Relaxed structures: Cr(110) on SrO(001) (rock salt structure)

The metal film is strained to fit the substrate, and the learned potential PET-MAD placed it. DFT then relaxed the substrate's upper half and the film's two nearest planes, with the rest of the film rigid.

The substrate's slab alone (32 O and 32 Sr atoms), relaxed in r2SCAN+rVV10:
64
Lattice="3.6347 3.6347 0 -14.5389 14.5389 0 0 0 27.7636" pbc="T T F"
Sr 0 3.634 5.5
Sr 3.635 3.634 5.5
Sr -3.635 7.269 5.5
Sr 0 7.269 5.5
Sr -7.27 10.903 5.5
Sr -3.635 10.904 5.5
Sr -10.904 14.538 5.5
Sr -7.27 14.538 5.5
O 1.817 1.817 5.555
O -1.817 5.451 5.555
O 1.817 5.451 5.555
O -5.452 9.086 5.555
O -1.817 9.086 5.555
O -9.087 12.721 5.555
O -5.452 12.721 5.555
O -9.087 16.355 5.555
O 0 0 8.036
Sr -1.817 1.817 8.036
Sr 1.817 1.817 8.036
O -3.635 3.635 8.036
O 0 3.635 8.036
Sr -5.452 5.452 8.036
Sr -1.817 5.452 8.036
O -7.269 7.27 8.036
O -3.635 7.27 8.036
Sr -9.087 9.087 8.036
Sr -5.452 9.087 8.036
O -10.904 10.904 8.036
O -7.269 10.904 8.036
Sr -12.721 12.722 8.036
Sr -9.087 12.722 8.036
O -10.904 14.539 8.036
Sr 0 0 10.616
O -1.817 1.817 10.644
O 1.817 1.817 10.644
Sr -3.635 3.635 10.616
Sr 0 3.635 10.616
O -5.452 5.452 10.644
O -1.817 5.452 10.644
Sr -7.27 7.269 10.616
Sr -3.635 7.269 10.616
O -9.087 9.086 10.644
O -5.452 9.086 10.644
Sr -10.904 10.904 10.616
Sr -7.27 10.904 10.616
O -12.722 12.721 10.644
O -9.087 12.721 10.644
Sr -10.904 14.539 10.616
O 0 0 13.1
O -3.635 3.634 13.1
O 0 3.634 13.1
O -7.269 7.269 13.1
O -3.635 7.269 13.1
O -10.904 10.904 13.1
O -7.269 10.904 13.1
O -10.904 14.539 13.1
Sr -1.817 1.817 13.16
Sr 1.817 1.817 13.16
Sr -5.452 5.452 13.16
Sr -1.817 5.452 13.16
Sr -9.087 9.087 13.16
Sr -5.452 9.087 13.16
Sr -12.722 12.721 13.16
Sr -9.087 12.721 13.16

The strained film alone (72 Cr atoms), relaxed in r2SCAN+rVV10:
72
Lattice="3.6347 3.6347 0 -14.5389 14.5389 0 0 0 27.7636" pbc="T T F"
Cr 0.093 1.436 15.359
Cr 1.911 3.254 15.359
Cr -0.917 3.657 15.359
Cr -3.744 4.061 15.359
Cr 0.901 5.475 15.359
Cr -1.926 5.879 15.359
Cr -4.753 6.282 15.359
Cr -2.936 8.1 15.359
Cr -5.763 8.504 15.359
Cr -8.59 8.908 15.359
Cr -3.945 10.321 15.359
Cr -6.772 10.725 15.359
Cr -9.6 11.129 15.359
Cr -7.782 12.946 15.359
Cr -10.609 13.35 15.359
Cr -13.436 13.754 15.359
Cr -8.792 15.167 15.359
Cr -11.619 15.571 15.359
Cr -1.321 1.638 17.461
Cr 0.497 3.455 17.461
Cr -2.33 3.859 17.461
Cr -0.513 5.676 17.461
Cr -3.34 6.08 17.461
Cr -6.167 6.484 17.461
Cr -1.522 7.898 17.461
Cr -4.349 8.301 17.461
Cr -7.177 8.705 17.461
Cr -5.359 10.523 17.461
Cr -8.186 10.927 17.461
Cr -11.013 11.33 17.461
Cr -6.369 12.744 17.461
Cr -9.196 13.148 17.461
Cr -12.023 13.552 17.461
Cr -10.205 15.369 17.461
Cr -13.032 15.773 17.461
Cr -11.215 17.59 17.461
Cr 0.093 1.436 19.563
Cr 1.91 3.253 19.563
Cr -0.917 3.657 19.563
Cr -3.744 4.061 19.563
Cr 0.901 5.474 19.563
Cr -1.926 5.878 19.563
Cr -4.753 6.282 19.563
Cr -2.936 8.099 19.563
Cr -5.763 8.503 19.563
Cr -8.59 8.907 19.563
Cr -3.946 10.321 19.563
Cr -6.773 10.725 19.563
Cr -9.6 11.128 19.563
Cr -7.782 12.946 19.563
Cr -10.609 13.35 19.563
Cr -13.436 13.753 19.563
Cr -8.792 15.167 19.563
Cr -11.619 15.571 19.563
Cr -1.321 1.638 21.645
Cr 0.497 3.455 21.645
Cr -2.33 3.859 21.645
Cr -0.513 5.676 21.645
Cr -3.34 6.08 21.645
Cr -6.167 6.484 21.645
Cr -1.523 7.898 21.645
Cr -4.35 8.301 21.645
Cr -7.177 8.705 21.645
Cr -5.359 10.523 21.645
Cr -8.186 10.927 21.645
Cr -11.013 11.33 21.645
Cr -6.369 12.744 21.645
Cr -9.196 13.148 21.645
Cr -12.023 13.552 21.645
Cr -10.206 15.369 21.645
Cr -13.033 15.773 21.645
Cr -11.215 17.59 21.645
